Relaxed point defects in GaInTe2 (Pbca)

Each is one defect in a periodic cell, named by the atoms that it adds and removes. Nearby atoms may have rearranged, and its site needn't be the most stable one. Unless it was free, the lattice is the bulk crystal's, which may come from another functional.

In in place of one Te atom (Ga16In17Te31, charge -3), loosely relaxed in r2SCAN+rVV10:
64
Lattice="8.3978 -7.2488 0 8.3978 7.2488 0 0 0 17.3005" pbc="T T T"
In 11.578 -2.979 0.852
Te 9.374 0.69 1.74
Te 7.355 -3.02 1.78
Te 5.313 0.519 1.776
Te 1.007 0.635 1.757
Te 13.749 0.612 1.76
Te 7.281 4.209 1.771
Te 11.632 4.32 1.753
Ga 13.284 -1.973 2.665
Ga 7.368 -5.4 2.926
In 9.866 -1.98 2.914
Ga 7.321 1.826 2.924
In 3.197 2.265 2.909
Ga 5.333 -1.83 2.96
In 11.574 1.824 3.098
In 9.41 5.438 3.138
In 13.574 -1.821 5.347
In 7.383 -5.421 5.537
In 7.362 1.832 5.536
In 5.281 -1.799 5.56
Ga 9.538 -1.83 5.576
Ga 3.146 1.844 5.568
Ga 11.542 1.811 5.714
Ga 9.448 5.437 5.737
Te 1.14 0.565 6.935
Te 9.519 0.553 6.916
Te 13.593 0.642 6.937
Te 11.496 4.191 6.935
Te 7.366 4.309 6.945
Te 11.508 -3.072 6.966
Te 7.471 -2.952 6.958
Te 5.179 0.671 6.958
Te 5.313 -4.157 10.309
Te 9.384 2.988 10.272
Te 9.383 -4.303 10.379
Te 11.61 -0.67 10.36
Te 3.216 -0.637 10.389
Te 7.307 -0.582 10.375
Te 15.657 -0.582 10.371
Te 5.313 3.052 10.397
Ga 7.284 -5.442 11.589
Ga 5.278 -1.818 11.602
Ga 13.648 -1.827 11.634
Ga 7.379 1.81 11.582
In 11.558 1.836 11.75
In 9.448 -1.838 11.814
In 3.166 1.823 11.832
In 9.419 5.412 11.768
In 7.365 -5.435 14.204
In 5.246 -1.845 14.216
In 7.338 1.818 14.2
In 13.623 -1.835 14.257
Ga 9.479 -1.822 14.438
Ga 3.129 1.835 14.448
Ga 11.522 1.789 14.375
Ga 9.453 5.419 14.381
Te 5.174 -4.291 15.647
Te 7.416 -0.656 15.635
Te 15.815 -0.663 15.636
Te 3.084 -0.57 15.599
Te 9.509 3.063 15.613
Te 9.489 -4.194 15.682
Te 11.49 -0.566 15.689
Te 5.192 2.96 15.719

In in place of one Te atom (Ga16In17Te31, charge +2, atomic moments summing to 0.5 μB), relaxed in r2SCAN+rVV10:
64
Lattice="8.3978 -7.2488 0 8.3978 7.2488 0 0 0 17.3005" pbc="T T T"
In 11.765 -2.746 0.77
Te 7.196 -3.036 1.643
Te 13.686 0.515 1.623
Te 0.983 0.739 1.612
Te 7.432 4.116 1.612
Te 11.594 4.275 1.584
Te 9.432 0.445 1.666
Te 5.18 0.706 1.719
Ga 13.707 -1.96 2.687
Ga 7.279 -5.431 2.843
Ga 5.174 -1.764 2.871
Ga 7.376 1.717 2.851
In 9.556 -2.175 2.987
In 11.536 1.798 3.019
In 9.498 5.489 3.046
In 2.993 1.987 3.167
In 7.327 -5.439 5.449
In 13.559 -1.878 5.362
In 5.188 -1.808 5.483
In 7.383 1.801 5.452
Ga 11.518 1.814 5.623
Ga 9.5 -1.898 5.654
Ga 9.481 5.436 5.654
Ga 3.105 1.875 5.814
Te 9.512 0.502 6.811
Te 13.558 0.589 6.807
Te 7.382 4.293 6.814
Te 7.386 -2.976 6.867
Te 1.067 0.557 6.879
Te 5.188 0.666 6.884
Te 11.463 4.156 6.904
Te 11.509 -3.027 6.981
Te 9.396 -4.264 10.397
Te 3.226 -0.637 10.4
Te 11.627 -0.641 10.423
Te 7.291 -0.529 10.445
Te 15.71 -0.524 10.437
Te 9.404 2.967 10.44
Te 5.337 3.083 10.419
Te 5.327 -4.179 10.473
Ga 13.692 -1.796 11.624
Ga 7.37 -5.407 11.671
Ga 5.269 -1.788 11.653
Ga 7.326 1.842 11.669
In 9.437 -1.807 11.817
In 3.181 1.829 11.817
In 9.454 5.446 11.833
In 11.576 1.795 11.864
In 13.705 -1.807 14.228
In 7.367 -5.442 14.303
In 5.242 -1.789 14.261
In 7.425 1.808 14.295
Ga 9.435 -1.785 14.431
Ga 3.137 1.833 14.437
Ga 9.498 5.458 14.445
Ga 11.567 1.876 14.493
Te 11.516 -0.61 15.649
Te 5.221 -4.246 15.719
Te 9.568 -4.122 15.711
Te 15.84 -0.654 15.708
Te 7.41 -0.637 15.718
Te 3.106 -0.527 15.672
Te 5.163 3.015 15.723
Te 9.537 3.086 15.702

In in place of one Te atom (Ga16In17Te31, charge -2, atomic moments summing to 0.5 μB), loosely relaxed in r2SCAN+rVV10:
64
Lattice="8.3978 -7.2488 0 8.3978 7.2488 0 0 0 17.3005" pbc="T T T"
In 11.58 -2.83 0.809
Te 7.247 -3.034 1.744
Te 7.429 4.162 1.722
Te 11.632 4.306 1.736
Te 9.416 0.532 1.768
Te 13.739 0.488 1.764
Te 5.253 0.645 1.798
Te 1.053 0.734 1.765
Ga 13.453 -2.154 2.687
Ga 7.317 -5.432 2.917
Ga 7.384 1.781 2.918
In 9.715 -2.164 2.989
Ga 5.276 -1.754 2.956
In 11.59 1.783 3.08
In 3.15 2.388 3.065
In 9.467 5.506 3.136
In 13.619 -1.852 5.362
In 7.379 -5.417 5.531
In 7.39 1.837 5.528
Ga 9.532 -1.852 5.633
In 5.274 -1.784 5.56
Ga 11.562 1.802 5.692
Ga 3.148 1.873 5.673
Ga 9.473 5.456 5.737
Te 9.535 0.547 6.897
Te 1.134 0.58 6.949
Te 13.602 0.621 6.913
Te 11.505 4.18 6.923
Te 7.408 4.303 6.946
Te 7.449 -2.958 6.965
Te 11.528 -3.036 7.011
Te 5.202 0.686 6.958
Te 5.309 -4.163 10.318
Te 9.365 2.98 10.295
Te 9.377 -4.296 10.361
Te 11.604 -0.664 10.36
Te 3.209 -0.647 10.375
Te 7.291 -0.563 10.382
Te 15.662 -0.572 10.366
Te 5.301 3.062 10.39
Ga 7.292 -5.439 11.581
Ga 5.269 -1.818 11.601
Ga 13.652 -1.816 11.62
Ga 7.344 1.819 11.594
In 11.552 1.836 11.734
In 9.433 -1.833 11.796
In 3.153 1.816 11.809
In 9.415 5.418 11.769
In 7.34 -5.444 14.196
In 5.237 -1.838 14.216
In 13.63 -1.823 14.238
In 7.353 1.808 14.21
Ga 11.522 1.836 14.347
Ga 9.457 -1.81 14.414
Ga 3.116 1.821 14.426
Ga 9.446 5.432 14.383
Te 5.168 -4.289 15.646
Te 9.475 -4.19 15.643
Te 7.404 -0.656 15.648
Te 15.81 -0.657 15.645
Te 3.078 -0.569 15.607
Te 11.48 -0.526 15.617
Te 9.511 3.069 15.609
Te 5.182 2.963 15.682
